Relaxed point defects in CdZn4Te4Se (Imm2)

Each is one defect in a periodic cell, named by the atoms that it adds and removes. Nearby atoms may have rearranged, and its site needn't be the most stable one. Unless it was free, the lattice is the bulk crystal's, which may come from another functional.

Rh in place of one Zn atom (Cd5RhSe5Te20Zn19, charge +1, atomic moments summing to 1.5 μB), loosely relaxed in r2SCAN+rVV10:
50
Lattice="-8.6075 0 6.0972 2.1519 10.7086 3.0486 -4.3038 0 -12.1944" pbc="T T T"
Te -4.368 2.247 -10.432
Zn -6.535 2.051 -8.904
Te -6.466 4.218 -7.399
Te -2.155 8.559 -7.425
Cd -8.612 0.008 -6.086
Zn -4.304 4.34 -5.88
Zn -8.63 4.383 -5.889
Zn -4.298 8.617 -5.907
Se -4.304 10.68 -4.591
Te -8.633 2.226 -4.382
Te -4.325 2.187 -4.367
Te -8.581 6.514 -4.368
Te -4.267 6.467 -4.348
Cd -2.148 10.685 -3.039
Zn -2.171 1.982 -2.902
Zn -10.758 2.125 -2.853
Zn -6.482 2.081 -2.867
Zn -2.105 6.338 -2.849
Zn -10.697 6.392 -2.818
Zn -6.434 6.366 -2.844
Se -10.79 0.021 -1.582
Se -6.467 0.003 -1.567
Te -2.104 4.143 -1.326
Te -6.436 4.225 -1.324
Te -10.756 4.252 -1.301
Te -6.442 8.506 -1.32
Te -2.138 8.466 -1.311
Cd -8.63 0.011 -0.04
Cd -4.336 0.002 0.002
Zn -8.589 4.346 0.194
Zn -4.289 4.325 0.187
Rh 0.028 4.298 0.192
Zn -4.296 8.641 0.182
Zn 0.026 8.574 0.155
Zn -8.599 8.666 0.158
Se -0.02 10.64 1.502
Te -8.628 2.197 1.713
Te -4.33 2.208 1.743
Te 0.055 6.38 1.743
Te -8.599 6.501 1.697
Te -4.27 6.47 1.702
Zn -6.498 2.087 3.215
Zn -2.151 6.325 3.244
Zn -6.437 6.429 3.179
Se -6.444 0.03 4.532
Te -6.471 4.292 4.743
Te -6.431 8.518 4.761
Te -2.125 8.484 4.756
Cd -8.609 0.034 6.054
Zn -4.284 8.649 6.274

Rh in place of one Zn atom (Cd5RhSe5Te20Zn19, charge +3), loosely relaxed in r2SCAN+rVV10:
50
Lattice="-8.6075 0 6.0972 2.1519 10.7086 3.0486 -4.3038 0 -12.1944" pbc="T T T"
Te -4.312 2.198 -10.49
Zn -6.526 2.066 -8.91
Te -6.472 4.208 -7.395
Te -2.186 8.483 -7.435
Cd -4.299 0.036 -6.048
Zn -8.639 4.337 -5.856
Zn -4.313 4.351 -5.864
Zn -4.3 8.619 -5.882
Se -4.259 10.698 -4.605
Te -8.598 2.192 -4.371
Te -8.61 6.482 -4.378
Te -4.282 2.233 -4.304
Te -4.289 6.469 -4.331
Cd -6.414 10.702 -3.046
Zn -2.116 2.01 -2.866
Zn -10.721 6.324 -2.852
Zn -2.131 6.461 -2.861
Zn -10.694 2.103 -2.833
Zn -6.458 2.081 -2.842
Zn -6.459 6.363 -2.836
Se -10.827 0.003 -1.586
Se -6.492 0.015 -1.534
Te -10.786 4.226 -1.304
Te -6.424 4.23 -1.312
Te -6.468 8.501 -1.322
Te -2.211 8.516 -1.272
Te -2.022 4.258 -1.225
Cd -4.368 0.009 0.02
Zn -8.616 8.661 0.143
Zn -0.04 8.698 0.129
Zn -8.601 4.355 0.179
Zn -4.373 8.663 0.227
Rh 0.028 4.29 0.268
Zn -4.346 4.366 0.271
Se -0.028 10.695 1.548
Te -8.632 2.207 1.705
Te -0.057 6.403 1.686
Te -8.637 6.493 1.699
Te -4.325 2.225 1.768
Te -4.352 6.489 1.778
Cd -6.514 10.707 3.008
Zn -6.524 2 3.193
Zn -6.548 6.448 3.242
Zn -2.246 6.327 3.293
Te -6.565 4.22 4.787
Te -6.472 8.528 4.807
Te -2.119 8.494 4.766
Zn -4.289 8.614 6.272
Se -4.26 10.699 7.584
Cd -6.426 10.63 9.076

Rh in place of one Zn atom (Cd5RhSe5Te20Zn19, charge -1, atomic moments summing to 1.6 μB), loosely relaxed in r2SCAN+rVV10:
50
Lattice="-8.6075 0 6.0972 2.1519 10.7086 3.0486 -4.3038 0 -12.1944" pbc="T T T"
Te -4.304 2.31 -10.526
Zn -6.409 2.066 -8.995
Te -6.468 4.224 -7.436
Te -2.111 8.565 -7.369
Cd -8.623 0.013 -6.1
Zn -4.318 4.343 -5.926
Zn -8.64 4.361 -5.939
Zn -4.307 8.629 -5.923
Se -4.32 10.698 -4.617
Te -8.63 2.215 -4.372
Te -4.356 2.163 -4.438
Te -8.584 6.484 -4.365
Te -4.288 6.473 -4.381
Cd -2.164 10.636 -3.075
Zn -2.214 2.02 -2.944
Zn -10.818 2.093 -2.892
Zn -6.474 2.059 -2.886
Zn -2.132 6.298 -2.859
Zn -6.438 6.354 -2.856
Zn -10.694 6.426 -2.775
Se -10.746 0.019 -1.546
Te -2.225 4.125 -1.427
Te -10.751 4.234 -1.312
Te -6.468 4.21 -1.333
Te -2.116 8.448 -1.314
Te -6.434 8.498 -1.319
Cd -8.59 0.001 0
Cd -4.295 0.017 0
Cd -0.01 0.069 0.026
Zn -8.609 4.326 0.204
Zn -4.293 4.315 0.159
Rh -0.166 4.5 0.168
Zn -8.568 8.642 0.225
Zn -4.277 8.607 0.182
Zn 0.035 8.597 0.223
Se -4.292 10.694 1.479
Se 0.001 10.699 1.485
Te -8.601 2.188 1.735
Te -4.31 2.205 1.748
Te -4.272 6.449 1.715
Te -8.568 6.469 1.734
Te 0.115 6.521 1.817
Zn -2.09 6.358 3.213
Zn -6.457 2.122 3.284
Zn -6.411 6.306 3.275
Se -6.467 0 4.542
Te -6.437 8.49 4.767
Te -2.151 8.5 4.766
Te -6.534 4.226 4.852
Zn -4.297 8.634 6.287

Rh in place of one Zn atom (Cd5RhSe5Te20Zn19, charge -3), loosely relaxed in r2SCAN+rVV10:
50
Lattice="-8.6075 0 6.0972 2.1519 10.7086 3.0486 -4.3038 0 -12.1944" pbc="T T T"
Te -4.317 1.894 -10.634
Zn -6.351 2.099 -9.028
Se -6.447 0.034 -7.652
Te -6.469 4.233 -7.421
Te -2.083 8.431 -7.343
Cd -8.602 0.008 -6.092
Zn -8.627 4.332 -5.899
Zn -4.321 4.409 -5.905
Zn -4.274 8.676 -5.924
Se -8.558 10.68 -4.615
Te -4.333 2.276 -4.4
Te -8.614 6.491 -4.379
Te -8.653 2.205 -4.341
Te -4.265 6.533 -4.341
Cd -2.17 10.647 -2.977
Zn -10.907 2.029 -2.908
Zn -6.462 2.112 -2.876
Zn -6.466 6.39 -2.876
Zn -2.206 2.243 -2.831
Zn -10.808 6.259 -2.794
Zn -2.117 6.577 -2.724
Se -6.499 0.039 -1.595
Se -2.305 0.323 -1.472
Te -10.742 4.13 -1.271
Te -6.44 4.26 -1.305
Te -2.103 4.373 -1.277
Te -6.419 8.509 -1.305
Te -1.916 8.609 -1.126
Cd -4.378 0.128 0.007
Zn -4.179 8.674 0.12
Zn -4.257 4.393 0.219
Zn -8.555 8.625 0.245
Zn -8.587 4.317 0.259
Zn -0.007 4.247 0.417
Rh 0.211 8.769 0.499
Se -8.61 10.703 1.535
Te -4.258 6.536 1.734
Te 0.058 6.49 1.723
Te -8.623 2.171 1.762
Te -4.335 2.29 1.822
Te -8.566 6.472 1.78
Cd -6.437 10.605 3.097
Zn -2.045 6.352 3.204
Zn -6.498 2.1 3.32
Zn -6.379 6.448 3.32
Te -2.056 8.537 4.703
Te -6.503 4.257 4.83
Te -6.482 8.505 4.874
Zn -4.224 8.655 6.141
Cd -6.609 9.567 8.352

Rh in place of one Zn atom (Cd5RhSe5Te20Zn19, charge -2, atomic moments summing to 0.8 μB), loosely relaxed in r2SCAN+rVV10:
50
Lattice="-8.6075 0 6.0972 2.1519 10.7086 3.0486 -4.3038 0 -12.1944" pbc="T T T"
Te -4.301 1.875 -10.63
Zn -6.343 2.094 -9.035
Se -6.444 0.033 -7.652
Te -6.443 4.255 -7.466
Te -2.092 8.415 -7.339
Cd -8.6 0.015 -6.094
Zn -8.591 4.334 -5.915
Zn -4.322 4.422 -5.915
Zn -4.285 8.677 -5.918
Te -4.366 2.289 -4.398
Te -8.585 6.484 -4.377
Te -8.636 2.211 -4.346
Te -4.261 6.537 -4.345
Cd -2.173 10.669 -2.979
Zn -10.887 2.031 -2.911
Zn -2.218 2.331 -2.892
Zn -6.438 6.388 -2.864
Zn -6.479 2.102 -2.836
Zn -10.753 6.248 -2.779
Zn -2.125 6.573 -2.735
Se -6.53 0.027 -1.539
Se -2.226 0.406 -1.511
Te -10.739 4.123 -1.266
Te -6.434 4.264 -1.296
Te -2.122 4.39 -1.269
Te -6.426 8.516 -1.311
Te -1.972 8.61 -1.134
Cd -4.33 0.092 -0.052
Zn -4.23 8.675 0.15
Zn -8.58 4.343 0.247
Zn -4.277 4.389 0.244
Zn -8.554 8.638 0.237
Zn 0.016 4.171 0.34
Rh 0.151 8.772 0.618
Se -8.617 10.703 1.537
Te 0.112 6.389 1.71
Te -8.618 2.209 1.759
Te -4.308 2.24 1.774
Te -8.581 6.491 1.777
Te -4.303 6.54 1.765
Cd -6.491 10.631 3.14
Zn -2.057 6.379 3.164
Zn -6.467 2.064 3.272
Zn -6.439 6.42 3.346
Te -2.066 8.536 4.691
Te -6.466 4.213 4.804
Te -6.518 8.497 4.92
Zn -4.225 8.633 6.159
Se -4.256 10.663 7.568
Cd -6.595 9.637 8.429

Rh in place of one Zn atom (Cd5RhSe5Te20Zn19, atomic moments summing to 2.3 μB), loosely relaxed in r2SCAN+rVV10:
50
Lattice="-8.6075 0 6.0972 2.1519 10.7086 3.0486 -4.3038 0 -12.1944" pbc="T T T"
Te -4.3 2.183 -10.458
Zn -6.462 2.058 -8.956
Te -6.451 4.215 -7.423
Te -2.148 8.506 -7.42
Cd -8.614 0.004 -6.102
Cd -4.303 0.002 -6.099
Zn -8.603 4.344 -5.906
Zn -4.301 4.352 -5.906
Zn -4.303 8.633 -5.92
Se -4.304 10.696 -4.602
Te -8.603 2.201 -4.37
Te -4.303 2.213 -4.37
Te -8.602 6.477 -4.371
Te -4.3 6.481 -4.372
Zn -10.754 2.075 -2.862
Zn -6.453 2.068 -2.864
Zn -2.154 2.087 -2.866
Zn -10.762 6.369 -2.857
Zn -6.453 6.354 -2.851
Zn -2.146 6.367 -2.863
Se -2.155 0.008 -1.555
Te -10.754 4.229 -1.324
Te -6.447 4.22 -1.324
Te -2.143 4.232 -1.323
Te -6.456 8.5 -1.327
Te -2.151 8.498 -1.319
Cd -4.31 0.009 -0.006
Zn -8.601 4.342 0.193
Rh 0.019 4.334 0.206
Zn -4.298 4.354 0.191
Zn -8.602 8.631 0.183
Zn -4.307 8.631 0.18
Zn 0.001 8.642 0.185
Se -8.611 10.702 1.487
Se -4.309 10.702 1.49
Te -8.611 2.199 1.719
Te -4.301 2.213 1.727
Te -8.599 6.481 1.719
Te -4.302 6.483 1.727
Te -0.004 6.494 1.732
Cd -6.461 10.704 3.043
Zn -6.459 2.072 3.216
Zn -6.455 6.361 3.243
Zn -2.157 6.352 3.246
Te -6.44 4.215 4.761
Te -6.454 8.497 4.777
Te -2.147 8.5 4.766
Zn -4.298 8.621 6.278
Se -4.297 10.706 7.572
Cd -6.45 10.702 9.126

Rh in place of one Zn atom (Cd5RhSe5Te20Zn19, charge +2, atomic moments summing to 0.8 μB), loosely relaxed in r2SCAN+rVV10:
50
Lattice="-8.6075 0 6.0972 2.1519 10.7086 3.0486 -4.3038 0 -12.1944" pbc="T T T"
Te -4.323 2.24 -10.516
Zn -6.52 2.075 -8.929
Te -6.45 4.214 -7.403
Te -2.162 8.513 -7.419
Cd -4.307 0.001 -6.066
Zn -4.297 4.347 -5.87
Zn -4.299 8.616 -5.899
Zn -8.58 4.359 -5.844
Se -4.272 10.698 -4.621
Te -8.607 2.199 -4.368
Te -8.584 6.501 -4.363
Te -4.324 2.207 -4.342
Te -4.29 6.469 -4.338
Cd -6.42 10.707 -3.046
Zn -2.178 2.004 -2.878
Zn -10.741 2.117 -2.861
Zn -6.471 2.074 -2.841
Zn -10.705 6.364 -2.837
Zn -6.447 6.376 -2.827
Zn -2.144 6.396 -2.838
Se -10.814 0.021 -1.581
Se -6.487 0.011 -1.527
Te -10.769 4.239 -1.308
Te -6.474 4.23 -1.321
Te -2.169 4.184 -1.264
Te -6.458 8.511 -1.307
Te -2.19 8.492 -1.276
Cd -8.66 0.028 -0.026
Cd -4.36 0.01 0.032
Zn -0.018 8.654 0.149
Rh -0.028 4.312 0.184
Zn -8.614 4.359 0.204
Zn -4.391 4.353 0.243
Zn -8.609 8.657 0.173
Zn -4.348 8.654 0.228
Se -0.036 10.676 1.539
Te -8.647 2.217 1.739
Te 0.036 6.387 1.696
Te -8.628 6.493 1.732
Te -4.354 2.227 1.779
Te -4.336 6.476 1.767
Zn -6.534 2.043 3.244
Zn -2.186 6.318 3.244
Zn -6.515 6.418 3.26
Te -6.461 8.535 4.791
Te -2.12 8.475 4.753
Te -6.489 4.242 4.86
Zn -4.286 8.616 6.267
Se -4.269 10.699 7.587
Cd -6.44 10.663 9.087

Rh in place of one Zn atom (Cd5RhSe5Te20Zn19, charge +3), relaxed in HSE06:
50
Lattice="-8.6075 0 6.0972 2.1519 10.7086 3.0486 -4.3038 0 -12.1944" pbc="T T T"
Te -4.313 2.22 -10.504
Zn -6.544 2.071 -8.9
Te -6.47 4.206 -7.387
Te -2.188 8.488 -7.448
Cd -4.3 0.039 -6.034
Zn -4.309 4.35 -5.855
Zn -4.295 8.623 -5.884
Zn -8.628 4.341 -5.838
Se -8.562 10.699 -4.597
Se -4.251 10.702 -4.594
Te -8.594 2.187 -4.376
Te -8.602 6.491 -4.38
Te -4.284 2.231 -4.3
Te -4.292 6.474 -4.332
Cd -6.406 10.697 -3.045
Zn -2.11 1.995 -2.87
Zn -10.714 6.321 -2.857
Zn -2.13 6.48 -2.865
Zn -10.678 2.098 -2.823
Zn -6.46 2.075 -2.838
Zn -6.456 6.361 -2.833
Se -6.5 0.011 -1.517
Te -10.786 4.229 -1.308
Te -6.424 4.227 -1.316
Te -6.47 8.502 -1.327
Te -2.21 8.52 -1.267
Te -1.985 4.259 -1.208
Cd -8.678 0.005 -0.041
Cd -4.376 0.002 0.026
Zn -8.623 8.655 0.132
Zn -0.034 8.698 0.119
Zn -8.595 4.361 0.174
Zn -4.377 8.665 0.223
Rh 0.046 4.282 0.261
Zn -4.353 4.371 0.273
Se -8.686 10.704 1.47
Se -0.032 10.687 1.564
Te -8.636 2.211 1.696
Te -0.068 6.363 1.667
Te -8.64 6.495 1.695
Te -4.332 2.224 1.762
Te -4.355 6.494 1.774
Zn -6.532 1.985 3.181
Zn -6.554 6.468 3.233
Zn -2.263 6.32 3.304
Te -6.578 4.223 4.791
Te -6.47 8.537 4.799
Te -2.115 8.493 4.762
Zn -4.287 8.622 6.264
Cd -6.426 10.624 9.069

Rh in place of one Zn atom (Cd5RhSe5Te20Zn19, charge +2, atomic moments summing to 0.7 μB), relaxed in HSE06:
50
Lattice="-8.6075 0 6.0972 2.1519 10.7086 3.0486 -4.3038 0 -12.1944" pbc="T T T"
Te -4.321 2.279 -10.545
Zn -6.532 2.083 -8.939
Se -6.421 -0.001 -7.668
Te -6.449 4.21 -7.404
Te -2.16 8.525 -7.426
Zn -4.3 4.347 -5.865
Zn -4.298 8.62 -5.9
Zn -8.568 4.364 -5.831
Se -8.575 10.7 -4.593
Te -8.603 2.195 -4.376
Te -8.574 6.512 -4.364
Te -4.326 2.202 -4.345
Te -4.28 6.474 -4.336
Cd -6.415 10.705 -3.049
Cd -2.161 10.706 -3.011
Zn -2.179 1.983 -2.878
Zn -10.728 2.12 -2.861
Zn -6.473 2.069 -2.84
Zn -10.689 6.36 -2.829
Zn -6.437 6.375 -2.825
Zn -2.136 6.391 -2.826
Se -10.823 0.026 -1.575
Se -6.49 0.008 -1.513
Te -10.774 4.239 -1.307
Te -6.477 4.228 -1.321
Te -2.167 4.164 -1.257
Te -6.458 8.515 -1.313
Te -2.193 8.491 -1.277
Cd -8.667 0.037 -0.025
Cd -4.365 0.007 0.04
Zn -0.016 8.643 0.138
Rh -0.041 4.315 0.16
Zn -8.614 4.36 0.204
Zn -4.399 4.35 0.249
Zn -8.607 8.654 0.175
Zn -4.35 8.652 0.229
Se -0.042 10.659 1.55
Te -8.648 2.218 1.74
Te 0.052 6.348 1.678
Te -8.626 6.491 1.735
Te -4.371 2.225 1.779
Te -4.335 6.474 1.765
Zn -2.183 6.303 3.237
Zn -6.543 2.044 3.256
Zn -6.513 6.434 3.266
Te -2.114 8.47 4.74
Te -6.46 8.549 4.785
Te -6.505 4.255 4.885
Zn -4.28 8.629 6.254
Cd -6.444 10.667 9.081

Rh in place of one Zn atom (Cd5RhSe5Te20Zn19, charge +1, atomic moments summing to 1.5 μB), relaxed in HSE06:
50
Lattice="-8.6075 0 6.0972 2.1519 10.7086 3.0486 -4.3038 0 -12.1944" pbc="T T T"
Te -4.376 2.277 -10.448
Zn -6.538 2.059 -8.904
Te -6.47 4.215 -7.395
Te -2.155 8.567 -7.429
Cd -8.61 0.008 -6.083
Zn -4.305 4.342 -5.883
Zn -8.633 4.387 -5.883
Zn -4.299 8.622 -5.905
Se -4.303 10.687 -4.582
Te -8.633 2.225 -4.384
Te -4.324 2.184 -4.375
Te -8.579 6.516 -4.365
Te -4.264 6.469 -4.352
Cd -2.152 10.682 -3.033
Zn -2.168 1.981 -2.909
Zn -10.759 2.125 -2.855
Zn -6.48 2.076 -2.87
Zn -2.104 6.329 -2.846
Zn -10.691 6.388 -2.811
Zn -6.426 6.366 -2.846
Se -10.794 0.025 -1.574
Se -6.467 0 -1.553
Te -2.089 4.134 -1.318
Te -10.755 4.25 -1.3
Te -6.434 4.222 -1.329
Te -6.444 8.508 -1.323
Te -2.139 8.464 -1.318
Cd -8.633 0.015 -0.037
Zn -4.286 4.324 0.188
Rh 0.028 4.295 0.181
Zn -8.583 4.353 0.191
Zn -4.296 8.643 0.178
Zn 0.022 8.574 0.154
Zn -8.6 8.66 0.163
Se -0.022 10.641 1.511
Te -8.626 2.2 1.706
Te -4.336 2.206 1.744
Te 0.065 6.348 1.728
Te -8.598 6.498 1.702
Te -4.265 6.471 1.697
Cd -2.184 10.706 3.057
Zn -6.506 2.082 3.223
Zn -2.147 6.312 3.24
Zn -6.435 6.438 3.176
Se -6.448 0.025 4.548
Te -6.486 4.302 4.748
Te -2.124 8.479 4.748
Te -6.435 8.525 4.757
Cd -8.613 0.043 6.058
Zn -4.284 8.651 6.268

Rh in place of one Zn atom (Cd5RhSe5Te20Zn19, atomic moments summing to 2.3 μB), loosely relaxed in HSE06:
50
Lattice="-8.6075 0 6.0972 2.1519 10.7086 3.0486 -4.3038 0 -12.1944" pbc="T T T"
Te -4.301 2.211 -10.473
Zn -6.457 2.064 -8.965
Te -6.445 4.218 -7.429
Te -2.143 8.5 -7.422
Cd -8.614 0.004 -6.099
Zn -8.607 4.346 -5.915
Zn -4.299 4.351 -5.908
Zn -4.302 8.638 -5.922
Se -4.304 10.703 -4.595
Te -8.609 2.215 -4.37
Te -4.305 2.205 -4.376
Te -8.603 6.471 -4.374
Te -4.294 6.486 -4.379
Cd -2.155 10.707 -3.045
Zn -10.76 2.073 -2.863
Zn -6.456 2.07 -2.867
Zn -2.154 2.085 -2.863
Zn -10.763 6.361 -2.86
Zn -6.449 6.355 -2.859
Zn -2.147 6.359 -2.852
Se -2.153 0.004 -1.551
Te -10.756 4.228 -1.333
Te -6.454 4.222 -1.327
Te -2.118 4.228 -1.311
Te -6.454 8.495 -1.327
Te -2.148 8.497 -1.323
Cd -4.306 0.001 -0.003
Zn -8.606 4.349 0.19
Rh 0.02 4.332 0.205
Zn -4.291 4.354 0.183
Zn -8.602 8.632 0.185
Zn -4.303 8.637 0.178
Zn -0.002 8.634 0.186
Se -8.612 10.703 1.502
Se -4.306 10.705 1.502
Te -8.605 2.212 1.729
Te -4.3 2.213 1.719
Te -8.605 6.477 1.727
Te -4.302 6.484 1.718
Te 0 6.467 1.714
Cd -6.46 10.705 3.05
Zn -6.453 2.073 3.225
Zn -6.455 6.354 3.244
Zn -2.152 6.351 3.234
Te -6.466 4.218 4.773
Te -6.458 8.491 4.777
Te -2.152 8.493 4.767
Cd -8.607 0.003 6.086
Zn -4.302 8.625 6.28
Se -4.304 10.706 7.589

Rh in place of one Zn atom (Cd5RhSe5Te20Zn19, charge -1, atomic moments summing to 1.6 μB), loosely relaxed in HSE06:
50
Lattice="-8.6075 0 6.0972 2.1519 10.7086 3.0486 -4.3038 0 -12.1944" pbc="T T T"
Te -4.312 2.335 -10.532
Zn -6.406 2.068 -9.003
Te -6.466 4.22 -7.438
Te -2.105 8.56 -7.37
Cd -8.624 0.014 -6.097
Zn -8.655 4.357 -5.951
Zn -4.317 4.347 -5.929
Zn -4.309 8.636 -5.931
Se -4.32 10.701 -4.606
Te -8.631 2.227 -4.369
Te -4.359 2.161 -4.444
Te -8.584 6.472 -4.366
Te -4.289 6.484 -4.393
Cd -2.166 10.632 -3.071
Zn -2.211 2.021 -2.947
Zn -10.828 2.087 -2.899
Zn -6.475 2.061 -2.881
Zn -2.14 6.287 -2.856
Zn -6.433 6.353 -2.86
Zn -10.695 6.421 -2.778
Se -10.745 0.017 -1.537
Te -2.203 4.119 -1.424
Te -10.751 4.231 -1.323
Te -6.475 4.211 -1.331
Te -2.106 8.439 -1.317
Te -6.435 8.498 -1.321
Cd -8.587 -0.001 0.008
Cd -4.29 0.011 0.003
Cd -0.014 0.079 0.036
Zn -4.282 4.318 0.149
Zn -8.613 4.334 0.207
Rh -0.175 4.513 0.17
Zn -8.568 8.638 0.229
Zn -4.269 8.609 0.177
Zn 0.038 8.596 0.232
Se -4.289 10.692 1.492
Se 0.005 10.706 1.491
Te -8.589 2.199 1.745
Te -4.309 2.211 1.738
Te -8.571 6.465 1.747
Te -4.26 6.452 1.706
Te 0.115 6.511 1.809
Zn -2.083 6.356 3.21
Zn -6.446 2.126 3.292
Zn -6.403 6.289 3.267
Se -6.474 0.001 4.556
Te -6.442 8.475 4.762
Te -2.163 8.494 4.768
Te -6.563 4.23 4.851
Zn -4.304 8.635 6.29

Rh in place of one Zn atom (Cd5RhSe5Te20Zn19, charge -2, atomic moments summing to 0.8 μB), relaxed in HSE06:
50
Lattice="-8.6075 0 6.0972 2.1519 10.7086 3.0486 -4.3038 0 -12.1944" pbc="T T T"
Te -4.31 2.387 -10.558
Zn -6.367 2.068 -9.011
Se -6.478 -0.001 -7.634
Te -6.438 4.23 -7.445
Te -2.129 8.558 -7.38
Cd -8.648 0.013 -6.094
Zn -8.621 4.35 -5.97
Zn -4.307 4.342 -5.929
Zn -4.311 8.64 -5.911
Te -8.642 2.215 -4.372
Te -4.339 2.172 -4.415
Te -8.629 6.466 -4.368
Te -4.298 6.475 -4.376
Cd -2.161 10.655 -3.059
Zn -10.861 2.075 -2.91
Zn -6.486 2.058 -2.888
Zn -2.2 2.099 -2.87
Zn -6.469 6.346 -2.872
Zn -2.154 6.259 -2.817
Zn -10.801 6.424 -2.83
Se -10.744 0.009 -1.531
Te -10.753 4.235 -1.331
Te -6.488 4.208 -1.334
Te -2.14 4.161 -1.308
Te -6.454 8.494 -1.322
Te -2.109 8.459 -1.326
Cd -0.031 0.118 0.073
Zn -4.276 4.323 0.13
Rh 0 4.5 0.082
Zn -8.623 4.328 0.208
Zn -8.596 8.623 0.233
Zn -4.271 8.611 0.164
Zn 0.031 8.559 0.262
Se -4.3 10.689 1.494
Se 0.025 10.702 1.477
Te -4.26 2.185 1.695
Te -4.262 6.461 1.696
Te -8.593 2.194 1.751
Te 0.013 6.444 1.767
Te -8.585 6.459 1.755
Cd -2.116 10.704 3.02
Cd -6.442 10.704 3.081
Zn -6.388 2.111 3.241
Zn -2.102 6.4 3.238
Zn -6.387 6.267 3.259
Se -6.496 0.011 4.566
Te -6.459 4.181 4.792
Te -6.452 8.461 4.764
Te -2.18 8.531 4.805
Zn -4.332 8.644 6.315

Rh in place of one Zn atom (Cd5RhSe5Te20Zn19, charge -3), relaxed in HSE06:
50
Lattice="-8.6075 0 6.0972 2.1519 10.7086 3.0486 -4.3038 0 -12.1944" pbc="T T T"
Cd -4.333 0.084 -12.088
Te -4.293 2.335 -10.533
Zn -6.351 2.046 -9.02
Te -6.455 4.245 -7.49
Te -2.144 8.495 -7.386
Cd -8.677 0.002 -6.101
Zn -8.656 4.327 -6.033
Zn -4.332 4.344 -5.964
Zn -4.333 8.651 -5.936
Se -4.349 10.694 -4.574
Te -8.662 2.21 -4.385
Te -4.334 2.195 -4.416
Te -8.656 6.444 -4.394
Te -4.354 6.483 -4.42
Cd -2.176 10.674 -3.058
Zn -10.872 1.998 -2.886
Zn -6.498 2.065 -2.913
Zn -6.506 6.336 -2.894
Zn -2.205 6.284 -2.851
Zn -10.864 6.383 -2.885
Zn -2.192 2.184 -2.834
Se -2.119 0.055 -1.565
Te -10.771 4.207 -1.357
Te -6.494 4.208 -1.345
Te -2.063 4.25 -1.29
Te -6.476 8.481 -1.332
Te -2.115 8.475 -1.338
Cd -4.27 0.036 -0.04
Zn -4.239 4.355 0.082
Zn -4.277 8.616 0.144
Zn -8.645 4.323 0.191
Rh -0.009 4.39 0.169
Zn -8.614 8.588 0.235
Zn 0.008 8.606 0.291
Se -4.308 10.699 1.48
Se -8.579 10.66 1.553
Te -8.591 2.196 1.748
Te -4.251 2.223 1.684
Te -0.013 6.427 1.666
Te -4.267 6.478 1.677
Te -8.597 6.438 1.758
Cd -6.426 10.684 3.109
Zn -2.081 6.435 3.195
Zn -6.375 2.158 3.25
Zn -6.386 6.246 3.26
Se -6.516 0.019 4.55
Te -6.552 4.204 4.821
Te -6.473 8.443 4.776
Te -2.202 8.561 4.784
Zn -4.35 8.64 6.315
